Relaxed crystal structures

BiMgO3 (R3), relaxed in r2SCAN:
{"group": "R3", "cell": {"a": 5.542, "c": 14.216}, "sites": [["Bi", "3a", 0, 0, 0], ["Bi", "3a", 0, 0, 0.2738], ["Mg", "3a", 0, 0, 0.4829], ["Mg", "3a", 0, 0, 0.7745], ["O", "9b", 0.017, 0.313, 0.8731], ["O", "9b", 0.0289, 0.6151, 0.0435]]}
